Relaxed surfaces of Ca2Ta2O7 (Fd-3m)

Miller indices refer to the conventional cell with roughly a = 10.4 Å. A slab's termination, or an adsorbate's site, needn't be the most stable one. Unless it was free, the lattice is the bulk crystal's, which may come from another functional.

A (110) slab (12 Ca, 42 O and 12 Ta atoms), relaxed in r2SCAN+rVV10:
66
Lattice="7.3581 0 0 0 10.4059 0 0 0 26.0571" pbc="T T F"
Ta 5.519 2.69 7.679
O 4.138 3.787 7.827
O 6.899 3.787 7.827
O 0.166 6.514 7.821
O 3.513 6.514 7.821
Ca 5.519 7.498 7.791
O 5.519 1.749 9.223
Ta 0.082 5.373 9.218
Ta 3.597 5.373 9.218
O 5.519 9.126 9.206
O 1.84 4.561 9.292
O 1.84 1.223 9.409
O 5.519 5.835 9.413
O 1.84 8.693 9.461
Ca 0.117 10.3 9.642
Ca 3.562 10.3 9.642
O 4.101 3.817 10.623
O 6.937 3.817 10.623
O 0.414 6.502 10.746
O 3.265 6.502 10.746
Ca 1.84 2.749 11.04
Ta 1.84 7.868 11.112
Ta 5.519 2.73 11.22
Ca 5.519 7.814 11.25
O 4.143 1.285 11.582
O 6.894 1.285 11.582
O 0.354 9.081 11.641
O 3.325 9.081 11.641
Ta 3.7 0.047 13.029
Ta 7.337 0.047 13.029
O 1.84 0.662 13.029
O 5.519 3.403 13.029
O 1.84 3.915 13.029
Ca 0.101 5.35 13.029
Ca 3.578 5.35 13.029
O 5.519 6.519 13.029
O 1.84 7.108 13.029
O 5.519 9.679 13.029
O 0.354 9.081 14.416
O 3.325 9.081 14.416
O 4.143 1.285 14.475
O 6.894 1.285 14.475
Ta 5.519 2.73 14.837
Ca 5.519 7.814 14.807
Ta 1.84 7.868 14.945
Ca 1.84 2.749 15.018
O 0.414 6.502 15.311
O 3.265 6.502 15.311
O 4.101 3.817 15.434
O 6.937 3.817 15.434
Ca 0.117 10.3 16.415
Ca 3.562 10.3 16.415
O 1.84 1.223 16.648
O 5.519 5.835 16.644
O 1.84 8.693 16.596
O 5.519 1.749 16.834
O 1.84 4.561 16.765
Ta 0.082 5.373 16.839
Ta 3.597 5.373 16.839
O 5.519 9.126 16.851
O 4.138 3.787 18.23
O 6.899 3.787 18.23
O 0.166 6.514 18.236
O 3.513 6.514 18.236
Ca 5.519 7.498 18.266
Ta 5.519 2.69 18.378

A (110) slab (20 Ca, 70 O and 20 Ta atoms), relaxed in r2SCAN+rVV10 with the first 34 atoms held:
110
Lattice="7.3581 0 0 0 10.4059 0 0 0 33.4152" pbc="T T F"
O 4.098 1.301 14.449
O 6.939 1.301 14.449
O 0.419 9.105 14.449
O 3.26 9.105 14.449
Ca 1.84 2.601 14.868
Ta 5.519 2.601 14.868
Ta 1.84 7.804 14.868
Ca 5.519 7.804 14.868
O 4.098 3.902 15.287
O 6.939 3.902 15.287
O 0.419 6.504 15.287
O 3.26 6.504 15.287
Ca 0 0 16.708
Ca 3.679 0 16.708
O 1.84 1.301 16.708
O 5.519 1.893 16.708
O 1.84 4.495 16.708
Ta 0 5.203 16.708
Ta 3.679 5.203 16.708
O 5.519 5.911 16.708
O 1.84 8.513 16.708
O 5.519 9.105 16.708
O 4.098 3.902 18.128
O 6.939 3.902 18.128
O 0.419 6.504 18.128
O 3.26 6.504 18.128
Ca 1.84 2.601 18.547
Ta 5.519 2.601 18.547
Ta 1.84 7.804 18.547
Ca 5.519 7.804 18.547
O 4.098 1.301 18.966
O 6.939 1.301 18.966
O 0.419 9.105 18.966
O 3.26 9.105 18.966
Ta 5.519 2.648 7.667
O 4.137 3.745 7.824
O 6.9 3.745 7.824
O 0.16 6.46 7.827
O 3.519 6.46 7.827
Ca 5.519 7.452 7.801
O 5.519 1.678 9.191
Ta 0.076 5.316 9.223
Ta 3.603 5.316 9.223
O 5.519 9.07 9.227
O 1.84 4.522 9.296
O 1.84 1.167 9.394
O 5.519 5.802 9.435
O 1.84 8.648 9.451
Ca 0.103 10.272 9.645
Ca 3.577 10.272 9.645
O 4.103 3.76 10.604
O 6.935 3.76 10.604
O 0.419 6.456 10.753
O 3.26 6.456 10.753
Ca 1.84 2.705 11.016
Ta 1.84 7.814 11.077
Ta 5.519 2.673 11.232
Ca 5.519 7.752 11.258
O 4.145 1.225 11.574
O 6.892 1.225 11.574
O 0.364 9.031 11.657
O 3.315 9.031 11.657
O 1.84 0.67 13.009
O 5.519 3.339 13.008
O 1.84 3.883 12.99
Ca 0.064 5.266 13.038
Ca 3.615 5.266 13.038
O 5.519 6.481 13.033
O 1.84 7.082 13.049
Ta 3.684 10.396 13.031
Ta 7.353 10.396 13.031
O 5.519 9.668 13.074
O 5.519 9.668 20.341
O 1.84 0.67 20.406
O 5.519 3.339 20.408
O 1.84 3.883 20.425
Ca 0.064 5.266 20.377
Ca 3.615 5.266 20.377
O 5.519 6.481 20.382
O 1.84 7.082 20.366
Ta 3.684 10.396 20.384
Ta 7.353 10.396 20.384
O 4.145 1.225 21.842
O 6.892 1.225 21.842
O 0.364 9.031 21.758
O 3.315 9.031 21.758
Ta 5.519 2.673 22.183
Ca 5.519 7.752 22.157
Ta 1.84 7.814 22.338
Ca 1.84 2.705 22.399
O 0.419 6.456 22.662
O 3.26 6.456 22.662
O 4.103 3.76 22.811
O 6.935 3.76 22.811
Ca 0.103 10.272 23.77
Ca 3.577 10.272 23.77
O 1.84 1.167 24.022
O 5.519 5.802 23.98
O 1.84 8.648 23.964
O 1.84 4.522 24.119
O 5.519 1.678 24.224
Ta 0.076 5.316 24.193
Ta 3.603 5.316 24.193
O 5.519 9.07 24.188
O 4.137 3.745 25.591
O 6.9 3.745 25.591
O 0.16 6.46 25.588
O 3.519 6.46 25.588
Ca 5.519 7.452 25.614
Ta 5.519 2.648 25.749
